Relaxed crystal structures

AuGe2O3(BO3) (P31m), relaxed in r2SCAN:
{"group": "P31m", "cell": {"a": 4.925, "c": 5.767}, "sites": [["Au", "1a", 0, 0, 0], ["Ge", "2b", "1/3", "2/3", 0.3909], ["B", "1a", 0, 0, 0.5997], ["O", "3c", 0.29, 0, 0.5861], ["O", "3c", 0.6102, 0, 0.2319]]}

AuGe2O3(BO3) (Pnna), relaxed in r2SCAN:
{"group": "Pnna", "cell": {"a": 28.638, "b": 4.562, "c": 4.882}, "sites": [["Au", "4a", 0, 0, 0], ["Ge", "4d", 0.7862, 0.25, 0.25], ["Ge", "4d", 0.3547, 0.25, 0.25], ["B", "4d", 0.0875, 0.25, 0.25], ["O", "4d", 0.0399, 0.25, 0.25], ["O", "4c", 0.25, 0.5, 0.5826], ["O", "8e", 0.1789, 0.5833, -0.0036], ["O", "8e", 0.1104, 0.473, 0.3848]]}

AuGe2O3(BO3) (C2), relaxed in r2SCAN:
{"group": "C2", "cell": {"a": 8.573, "b": 5.012, "c": 12.669, "beta": 104.55}, "sites": [["Au", "4c", 0.3242, 0.69, 0.4983], ["B", "4c", 0.2402, 0.0108, 0.2857], ["Ge", "4c", 0.5608, 0.0096, 0.2774], ["Ge", "4c", 0.2924, 0.932, 0.0765], ["O", "4c", 0.4027, 0.0991, 0.3331], ["O", "4c", 0.2274, 0.7256, 0.3284], ["O", "4c", 0.1256, 0.1841, 0.3304], ["O", "4c", 0.1833, 1.0104, 0.1706], ["O", "4c", 0.4965, 0.0088, 0.1358], ["O", "4c", 0.2848, 0.5911, 0.0471]]}

AuGe2O3(BO3) (P-1), relaxed in r2SCAN:
{"group": "P-1", "cell": {"a": 5.289, "b": 4.39, "c": 28.9, "alpha": 91.41, "beta": 85.87, "gamma": 89.97}, "sites": [["Au", "1f", 0.5, 0, 0.5], ["Au", "1g", 0, 0.5, 0.5], ["Au", "2i", 0.5263, 0.4793, 0.4227], ["Au", "2i", 0.013, 0.0002, 0.4216], ["Ge", "2i", 0.6594, 1.0247, 0.2099], ["Ge", "2i", 0.1573, 0.5446, 0.2084], ["Ge", "2i", 0.397, 1.023, 0.1252], ["Ge", "2i", 0.8949, 0.5188, 0.1251], ["Ge", "2i", 0.1317, 1.006, 0.0418], ["Ge", "2i", 0.6318, 0.5077, 0.0417], ["B", "2i", 0.0489, 0.0474, 0.2715], ["B", "2i", 0.5018, 0.5632, 0.2732], ["B", "2i", 0.2784, 0.291, 0.3374], ["O", "2i", 0.941, 0.2208, 0.236], ["O", "2i", 0.3814, 0.8419, 0.1827], ["O", "2i", 0.4378, 0.3597, 0.2352], ["O", "2i", 0.8802, 0.7203, 0.1826], ["O", "2i", 0.671, 0.2186, 0.1517], ["O", "2i", 0.122, 0.8217, 0.0997], ["O", "2i", 0.1699, 0.3319, 0.1512], ["O", "2i", 0.6217, 0.7116, 0.0995], ["O", "2i", 0.4052, 0.2078, 0.0675], ["O", "2i", 0.8587, 0.8065, 0.016], ["O", "2i", 0.9047, 0.3146, 0.0674], ["O", "2i", 0.3586, 0.6988, 0.016], ["O", "2i", 0.1213, 0.7558, 0.2627], ["O", "2i", 0.6167, 0.832, 0.2643], ["O", "2i", 0.0845, 0.1817, 0.3129], ["O", "2i", 0.4716, 0.4627, 0.3172], ["O", "2i", 0.2778, 0.2454, 0.3836], ["O", "2i", 0.7628, 0.7398, 0.4604]]}

AuGe2O3(BO3) (P1), relaxed in r2SCAN:
{"group": "P1", "cell": {"a": 5.28, "b": 4.396, "c": 39.496, "alpha": 91.14, "beta": 85.55, "gamma": 89.98}, "sites": [["Au", "1a", 0.05, 0.529, 0.6275], ["Au", "1a", 0.5643, 0.0066, 0.6283], ["Au", "1a", 0.0813, 0.0139, 0.5709], ["Au", "1a", 0.5782, 0.5078, 0.5709], ["Au", "1a", 0.1101, 0.4984, 0.5136], ["Au", "1a", 0.6088, 0.0029, 0.5136], ["Au", "1a", 0.1316, -0.0215, 0.4568], ["Au", "1a", 0.6348, 0.4948, 0.4568], ["Ge", "1a", -0.041, 0.0095, 0.0285], ["Ge", "1a", 0.4588, 0.5091, 0.0285], ["Ge", "1a", 0.2203, 0.0196, 0.0897], ["Ge", "1a", 0.7203, 0.5211, 0.0896], ["Ge", "1a", 0.4834, 0.0339, 0.1508], ["Ge", "1a", -0.0188, 0.5296, 0.1507], ["Ge", "1a", -0.2566, 0.0324, 0.2127], ["Ge", "1a", 0.2416, 0.553, 0.2116], ["Ge", "1a", 0.6974, 0.9981, 0.9674], ["Ge", "1a", 0.1975, 0.4984, 0.9674], ["Ge", "1a", 0.436, 0.9879, 0.9062], ["Ge", "1a", -0.0639, 0.4864, 0.9063], ["Ge", "1a", 0.1729, 0.9738, 0.8451], ["Ge", "1a", 0.6751, 0.4777, 0.8453], ["Ge", "1a", 0.9128, 0.9746, 0.7832], ["Ge", "1a", 0.4149, 0.4547, 0.7843], ["B", "1a", 0.1322, 0.0539, 0.2576], ["B", "1a", 0.5865, 0.5681, 0.2591], ["B", "1a", 0.3683, 0.2834, 0.3055], ["B", "1a", 0.525, 0.9545, 0.7381], ["B", "1a", 0.072, 0.4376, 0.7369], ["B", "1a", 0.2966, 0.7129, 0.6899], ["B", "1a", 0.4752, 0.308, 0.3664], ["B", "1a", 0.479, 0.8109, 0.3964], ["O", "1a", 0.2318, 0.2081, 0.0474], ["O", "1a", 0.686, 0.8104, 0.0097], ["O", "1a", 0.7318, 0.3173, 0.0473], ["O", "1a", 0.186, 0.7014, 0.0097], ["O", "1a", 0.4935, 0.2198, 0.1085], ["O", "1a", -0.0527, 0.8215, 0.0709], ["O", "1a", -0.0069, 0.3279, 0.1084], ["O", "1a", 0.4472, 0.7125, 0.0709], ["O", "1a", -0.2429, 0.2278, 0.1701], ["O", "1a", 0.2084, 0.8341, 0.1321], ["O", "1a", 0.2562, 0.3428, 0.1698], ["O", "1a", 0.7082, 0.7225, 0.132], ["O", "1a", 0.5223, 0.3677, 0.2312], ["O", "1a", 0.9643, 0.7285, 0.1928], ["O", "1a", 1.0244, 0.2275, 0.2317], ["O", "1a", 0.4656, 0.8516, 0.1928], ["O", "1a", 0.6982, 0.8389, 0.2527], ["O", "1a", 1.203, 0.762, 0.2514], ["O", "1a", 0.17, 0.1902, 0.2876], ["O", "1a", 0.559, 0.4627, 0.2913], ["O", "1a", 0.3683, 0.1986, 0.3383], ["O", "1a", 0.4246, 0.7994, 0.9485], ["O", "1a", -0.0295, 0.1971, 0.9861], ["O", "1a", -0.0754, 0.6903, 0.9486], ["O", "1a", 0.4704, 0.3062, 0.9862], ["O", "1a", 0.1629, 0.7876, 0.8874], ["O", "1a", 0.7091, 0.186, 0.925], ["O", "1a", 0.6634, 0.6797, 0.8875], ["O", "1a", 0.2092, 0.295, 0.925], ["O", "1a", 0.8993, 0.7795, 0.8258], ["O", "1a", 0.4479, 0.1734, 0.8638], ["O", "1a", 0.4004, 0.665, 0.8261], ["O", "1a", -0.0518, 0.285, 0.8639], ["O", "1a", 0.6316, 0.7799, 0.764], ["O", "1a", 0.1908, 0.1558, 0.803], ["O", "1a", 0.1347, 0.6397, 0.7647], ["O", "1a", 0.692, 0.2789, 0.8031], ["O", "1a", 0.4532, 0.2458, 0.7445], ["O", "1a", -0.0422, 0.1682, 0.7433], ["O", "1a", 0.4902, 0.8218, 0.7078], ["O", "1a", 0.103, 0.5399, 0.7047], ["O", "1a", 0.2979, 0.7608, 0.6561], ["O", "1a", 0.5183, 0.1167, 0.392], ["O", "1a", 0.5256, 0.6125, 0.3697], ["O", "1a", 0.386, 0.7139, 0.4278], ["O", "1a", 0.8151, 0.269, 0.5999], ["O", "1a", 0.3448, 0.7538, 0.5423], ["O", "1a", 0.8739, 0.249, 0.4845]]}

AuGe2O3(BO3) (C2), relaxed in r2SCAN:
{"group": "C2", "cell": {"a": 10.287, "b": 10.872, "c": 5.184, "beta": 117.3}, "sites": [["Au", "2a", 0, 0.29, 0], ["Au", "2b", 0, 0.5356, 0.5], ["Ge", "2a", 0, 0.6573, 0], ["Ge", "2b", 0, 0.1513, 0.5], ["B", "4c", 0.2272, -0.0063, 0.8646], ["Ge", "4c", 0.2277, 0.8561, 0.3586], ["O", "4c", 0.1082, 0.0767, 0.8209], ["O", "4c", 0.0879, 0.7514, 0.3028], ["O", "4c", 0.2742, 0.3867, -0.0284], ["O", "4c", 0.3871, 0.7622, 0.5637], ["O", "4c", 0.2261, -0.0282, 0.5849], ["O", "4c", 0.3774, 0.0607, 0.0608]]}

AuGe2O3(BO3) (P1), no spin, relaxed in r2SCAN:
{"group": "P1", "cell": {"a": 4.783, "b": 5.023, "c": 37.818, "alpha": 92.34, "beta": 90, "gamma": 89.76}, "sites": [["Au", "1a", 0.75, 0.889, 0.7211], ["Au", "1a", 0.2498, 0.3957, 0.7215], ["Au", "1a", 0.2386, 0.922, 0.7789], ["Au", "1a", 0.7366, 0.4204, 0.779], ["Au", "1a", 0.7416, 0.9439, 0.8366], ["Au", "1a", 0.2331, 0.4403, 0.8362], ["Ge", "1a", 0.5823, 0.1782, 0.938], ["Ge", "1a", 0.612, 0.6981, 0.9865], ["Ge", "1a", 0.1124, 0.5619, 0.0347], ["Ge", "1a", 0.094, 1.0767, 0.0831], ["Ge", "1a", 0.1364, 0.8, 0.1913], ["Ge", "1a", 0.1014, 0.3134, 0.2427], ["Ge", "1a", 0.6016, 0.2872, 0.296], ["Ge", "1a", 0.6407, 0.799, 0.3475], ["Ge", "1a", 0.6381, 0.4294, 0.4637], ["Ge", "1a", 0.6016, -0.0591, 0.5154], ["Ge", "1a", 0.0972, -0.066, 0.5687], ["Ge", "1a", 0.1221, 0.4448, 0.6201], ["B", "1a", 0.0901, 0.1336, 0.8982], ["B", "1a", 0.6083, 1.2569, 0.1162], ["B", "1a", 0.6162, 0.6626, 0.1564], ["B", "1a", 0.1208, 0.9261, 0.3834], ["B", "1a", 0.1189, 1.3081, 0.4275], ["B", "1a", 0.6077, 0.5097, 0.6603], ["O", "1a", 0.9277, 1.0942, 0.9273], ["O", "1a", 0.374, 0.1004, 0.9014], ["O", "1a", 0.5306, 0.5178, 0.9473], ["O", "1a", 0.5187, 1.0249, 0.9778], ["O", "1a", 0.9688, 0.6562, -0.0053], ["O", "1a", 0.4693, 0.6028, 0.0265], ["O", "1a", 1.0331, 0.2326, 0.0432], ["O", "1a", 0.0218, 0.7415, 0.0736], ["O", "1a", 0.8891, 1.2011, 0.118], ["O", "1a", 0.4482, 0.1021, 0.0937], ["O", "1a", 0.4924, 0.4648, 0.1358], ["O", "1a", 0.8956, 0.6521, 0.1625], ["O", "1a", 0.4499, -0.1316, 0.1697], ["O", "1a", 0.9781, 0.0797, 0.2112], ["O", "1a", 0.2587, 0.5763, 0.2222], ["O", "1a", 0.8308, 0.4496, 0.2684], ["O", "1a", 0.3319, 0.1511, 0.2703], ["O", "1a", 0.7583, 0.0237, 0.3166], ["O", "1a", 0.4805, 0.521, 0.3276], ["O", "1a", 0.9572, 0.7282, 0.3681], ["O", "1a", 0.4008, 0.9387, 0.3773], ["O", "1a", -0.0021, 1.1175, 0.4054], ["O", "1a", 0.3993, 0.2962, 0.4335], ["O", "1a", 0.9533, 0.5042, 0.4432], ["O", "1a", 0.4757, 0.7032, 0.4847], ["O", "1a", 0.7583, 0.198, 0.4936], ["O", "1a", 0.3352, 0.0847, 0.5411], ["O", "1a", 0.8372, -0.2175, 0.5428], ["O", "1a", 0.2531, 0.6893, 0.5931], ["O", "1a", 0.9589, 0.1839, 0.5967], ["O", "1a", 0.4311, 0.3458, 0.6405], ["O", "1a", 0.8732, 0.5735, 0.6499], ["O", "1a", 0.5168, 0.6184, 0.6922], ["O", "1a", -0.0136, 0.1618, 0.7493], ["O", "1a", 0.4891, 0.6824, 0.8085], ["O", "1a", -0.017, 0.2079, 0.8664]]}

AuGe2O3(BO3) (C2/c), relaxed in r2SCAN:
{"group": "C2/c", "cell": {"a": 29.764, "b": 4.836, "c": 6.738, "beta": 101.95}, "sites": [["Au", "8f", 0.0319, 0.0106, 0.4035], ["Ge", "8f", 0.1737, 0.497, 0.5337], ["Ge", "8f", 0.2111, 0.0001, 0.2565], ["B", "8f", 0.1146, 0.1933, 0.2513], ["O", "8f", 0.0779, 0.0255, 0.196], ["O", "8f", 0.1187, 0.3581, 0.4168], ["O", "8f", 0.1505, 0.1865, 0.1391], ["O", "8f", 0.1782, 0.3157, 0.7925], ["O", "8f", 0.2063, 0.1639, 0.4985], ["O", "8f", 0.2314, 0.3328, 0.1588]]}
